Relaxed crystal structures

V5Si3 (I4/mcm), relaxed in PBE:
{"group": "I4/mcm", "cell": {"a": 9.396, "c": 4.729}, "sites": [["V", "4b", 0, 0.5, 0.25], ["V", "16k", 0.0748, 0.2247, 0], ["Si", "4a", 0, 0, 0.25], ["Si", "8h", 0.1658, 0.6658, 0]]}

VBe2 (P63/mmc), relaxed in PBE:
{"group": "P6_3/mmc", "cell": {"a": 4.366, "c": 7.041}, "sites": [["V", "4f", "1/3", "2/3", 0.0675], ["Be", "2a", 0, 0, 0], ["Be", "6h", 0.8287, 0.6574, 0.25]]}

TiV2Al (Fm-3m), relaxed in PBE:
{"group": "Fm-3m", "cell": {"a": 6.239}, "sites": [["V", "8c", 0.25, 0.25, 0.25], ["Ti", "4b", 0.5, 0.5, 0.5], ["Al", "4a", 0, 0, 0]]}

TiV2Si (P42/mmc), relaxed in PBE:
{"group": "P4_2/mmc", "cell": {"a": 4.829, "c": 4.728}, "sites": [["Ti", "2e", 0, 0, 0.25], ["V", "4k", 0.2596, 0.5, 0.5], ["Si", "2c", 0, 0.5, 0]]}

TiV2Al (P42/mmc), relaxed in PBE:
{"group": "P4_2/mmc", "cell": {"a": 4.957, "c": 4.825}, "sites": [["Ti", "2e", 0, 0, 0.25], ["V", "4k", 0.2643, 0.5, 0.5], ["Al", "2c", 0, 0.5, 0]]}

V7Be (Pm-3), relaxed in PBE:
{"group": "Pm-3", "cell": {"a": 4.699}, "sites": [["V", "6f", 0.2483, 0, 0.5], ["Be", "1a", 0, 0, 0], ["V", "1b", 0.5, 0.5, 0.5]]}

V6BeSi (Pm-3), relaxed in PBE:
{"group": "Pm-3", "cell": {"a": 4.663}, "sites": [["V", "6f", 0.2493, 0, 0.5], ["Be", "1a", 0, 0, 0], ["Si", "1b", 0.5, 0.5, 0.5]]}

V6BeAl (Pm-3), relaxed in PBE:
{"group": "Pm-3", "cell": {"a": 4.713}, "sites": [["V", "6f", 0.2421, 0, 0.5], ["Be", "1a", 0, 0, 0], ["Al", "1b", 0.5, 0.5, 0.5]]}
